Relaxed structures: Pm-3m CsAu(110) on P42/mnm TiO2(110)

3 cells of CsAu(110) on 4 of TiO2(110), with [1-10] along [001]; the film is strained by +2.7% and −0.7% in the plane and −0.9% along its normal. The learned potential PET-MAD placed the film on the substrate, for up to three pairs of terminations. DFT then relaxed up to 6 Å on each side of the interface, with the rest of the substrate held and the rest of the film rigid, and the same atoms of each slab alone.

The interface (24 Au, 24 Cs, 96 O and 48 Ti atoms), relaxed in r2SCAN+rVV10:
192
Lattice="5.9148 0 0 0 12.9754 0 0 0 56" pbc="T T F"
O 0.01 6.484 7.042
O 2.968 6.484 7.042
O 0.01 12.972 7.042
O 2.968 12.972 7.042
Ti 1.497 0.003 8.103
Ti 4.454 0.003 8.103
Ti 1.497 6.491 8.103
Ti 4.454 6.491 8.103
O 1.484 2.026 8.169
O 4.441 2.026 8.169
O 1.485 4.46 8.175
O 4.442 4.46 8.175
O 1.484 8.514 8.169
O 4.441 8.514 8.169
O 1.485 10.948 8.175
O 4.442 10.948 8.175
Ti 0.004 3.245 8.497
Ti 2.961 3.245 8.497
Ti 0.004 9.732 8.497
Ti 2.961 9.732 8.497
O 0 0.003 9.58
O 2.958 0.003 9.58
O 0 6.491 9.58
O 2.958 6.491 9.58
O 0 3.242 10.294
O 2.957 3.242 10.294
O 0 9.73 10.294
O 2.957 9.73 10.294
Ti 0.012 -0.001 11.432
Ti 2.969 -0.001 11.432
Ti 0.012 6.487 11.432
Ti 2.969 6.487 11.432
O 1.478 1.298 11.541
O 4.436 1.298 11.541
O 1.478 5.187 11.541
O 4.435 5.187 11.541
O 1.478 7.786 11.541
O 4.436 7.786 11.541
O 1.478 11.675 11.541
O 4.435 11.675 11.541
Ti 1.478 3.243 11.652
Ti 4.436 3.243 11.652
Ti 1.478 9.731 11.652
Ti 4.436 9.731 11.652
O 0 3.244 12.828
O 2.957 3.244 12.828
O 0 9.732 12.828
O 2.957 9.732 12.828
O 0 0 13.532
O 2.957 0 13.532
O 0 6.488 13.532
O 2.957 6.488 13.532
Ti 1.479 0 14.802
Ti 4.436 0 14.802
O 1.479 1.974 14.802
O 4.436 1.974 14.802
Ti 0 3.244 14.802
Ti 2.957 3.244 14.802
O 1.479 4.514 14.802
O 4.436 4.514 14.802
Ti 1.479 6.488 14.802
Ti 4.436 6.488 14.802
O 1.479 8.462 14.802
O 4.436 8.462 14.802
Ti 0 9.732 14.802
Ti 2.957 9.732 14.802
O 1.479 11.001 14.802
O 4.436 11.001 14.802
O 0 0 16.072
O 2.957 0 16.072
O 0 6.488 16.072
O 2.957 6.488 16.072
O 0 3.244 16.776
O 2.957 3.244 16.776
O 0 9.732 16.776
O 2.957 9.732 16.776
Ti 0 0 18.046
Ti 2.957 0 18.046
O 1.479 1.27 18.046
O 4.436 1.27 18.046
Ti 1.479 3.244 18.046
Ti 4.436 3.244 18.046
O 1.479 5.218 18.046
O 4.436 5.218 18.046
Ti 0 6.488 18.046
Ti 2.957 6.488 18.046
O 1.479 7.758 18.046
O 4.436 7.758 18.046
Ti 1.479 9.732 18.046
Ti 4.436 9.732 18.046
O 1.479 11.705 18.046
O 4.436 11.705 18.046
O 0 3.244 19.316
O 2.957 3.244 19.316
O 0 9.732 19.316
O 2.957 9.732 19.316
O 0 0 20.02
O 2.957 0 20.02
O 0 6.488 20.02
O 2.957 6.488 20.02
Ti 1.477 6.48 21.21
Ti 4.437 6.48 21.212
Ti 1.477 12.966 21.21
Ti 4.437 12.966 21.212
O 1.479 1.954 21.306
O 4.437 1.953 21.309
O 1.479 4.533 21.304
O 4.437 4.535 21.307
O 1.479 8.436 21.294
O 4.437 8.435 21.301
O 1.479 11.027 21.292
O 4.436 11.028 21.298
Ti 2.958 3.238 21.383
Ti 5.914 3.238 21.38
Ti 2.957 9.725 21.365
Ti 5.913 9.725 21.365
O 0.007 0.01 22.586
O 2.951 0.01 22.578
O 0.007 6.477 22.586
O 2.951 6.478 22.578
O 0.009 9.733 23.245
O 2.95 9.733 23.245
O 0.002 3.245 23.282
O 2.959 3.245 23.281
Ti 2.966 6.5 24.371
Ti 5.905 6.497 24.385
Ti 2.967 12.966 24.371
Ti 5.905 12.968 24.384
O 4.434 7.724 24.624
Ti 1.478 9.733 24.629
O 4.434 11.742 24.627
O 1.482 1.216 24.742
O 4.433 1.219 24.716
Ti 1.478 3.245 24.658
O 1.482 5.273 24.743
O 4.433 5.271 24.717
O 1.481 7.705 24.715
Ti 4.436 9.733 24.719
O 1.481 11.76 24.717
Ti 4.44 3.245 24.768
O 0.025 3.245 25.826
O 2.94 3.245 25.83
O 0.016 9.732 25.77
O 2.943 9.732 25.772
Cs 1.671 1.218 27.963
Cs 1.677 5.272 27.961
Au 4.596 7.242 28.02
Au 4.592 12.215 28.033
Cs 1.479 9.734 28.295
Au 4.894 3.252 28.985
Au 1.05 3.248 30.834
Cs 4.327 9.737 31.011
Au 1.298 7.566 31.148
Au 1.299 11.905 31.148
Cs 4.219 0.905 31.249
Cs 4.219 5.592 31.251
Cs 1.351 1.086 34.079
Au 4.309 3.249 34.079
Cs 1.351 5.412 34.079
Au 4.309 7.574 34.079
Cs 1.351 9.737 34.079
Au 4.309 11.899 34.079
Cs 4.309 1.086 37.028
Au 1.351 3.249 37.028
Cs 4.309 5.412 37.028
Au 1.351 7.574 37.028
Cs 4.309 9.737 37.028
Au 1.351 11.899 37.028
Cs 1.351 1.086 39.977
Au 4.309 3.249 39.977
Cs 1.351 5.412 39.977
Au 4.309 7.574 39.977
Cs 1.351 9.737 39.977
Au 4.309 11.899 39.977
Cs 4.309 1.086 42.927
Au 1.351 3.249 42.927
Cs 4.309 5.412 42.927
Au 1.351 7.574 42.927
Cs 4.309 9.737 42.927
Au 1.351 11.899 42.927
Cs 1.351 1.084 45.823
Cs 1.351 5.409 45.823
Cs 1.351 9.734 45.823
Au 4.308 3.249 45.924
Au 4.308 7.574 45.924
Au 4.308 11.899 45.924
Au 1.345 3.247 48.659
Au 1.345 7.572 48.659
Au 1.345 11.897 48.659
Cs 4.306 1.084 48.866
Cs 4.306 5.409 48.866
Cs 4.306 9.734 48.866

The strained slab of Pm-3m CsAu(110) alone (24 Au and 24 Cs atoms), relaxed in r2SCAN+rVV10:
48
Lattice="5.9148 0 0 0 12.9754 0 0 0 34.56" pbc="T T F"
Cs 1.479 1.085 6.912
Cs 1.479 5.406 6.913
Cs 1.478 9.733 6.915
Au 4.433 3.244 7.127
Au 4.432 7.568 7.136
Au 4.432 11.896 7.136
Au 1.469 3.246 9.87
Au 1.47 7.57 9.865
Au 1.47 11.898 9.865
Cs 4.429 1.081 9.967
Cs 4.429 5.407 9.967
Cs 4.431 9.732 9.965
Cs 1.485 1.084 12.861
Au 4.442 3.247 12.861
Cs 1.485 5.41 12.861
Au 4.442 7.572 12.861
Cs 1.485 9.735 12.861
Au 4.442 11.897 12.861
Cs 4.442 1.084 15.81
Au 1.485 3.247 15.81
Cs 4.442 5.41 15.81
Au 1.485 7.572 15.81
Cs 4.442 9.735 15.81
Au 1.485 11.897 15.81
Cs 1.485 1.084 18.759
Au 4.442 3.247 18.759
Cs 1.485 5.41 18.759
Au 4.442 7.572 18.759
Cs 1.485 9.735 18.759
Au 4.442 11.897 18.759
Cs 4.442 1.084 21.709
Au 1.485 3.247 21.709
Cs 4.442 5.41 21.709
Au 1.485 7.572 21.709
Cs 4.442 9.735 21.709
Au 1.485 11.897 21.709
Cs 1.484 1.082 24.605
Cs 1.484 5.407 24.605
Cs 1.484 9.732 24.605
Au 4.442 3.247 24.706
Au 4.442 7.572 24.706
Au 4.442 11.897 24.706
Au 1.478 3.244 27.441
Au 1.478 7.57 27.441
Au 1.478 11.895 27.441
Cs 4.44 1.082 27.648
Cs 4.44 5.407 27.648
Cs 4.44 9.732 27.648
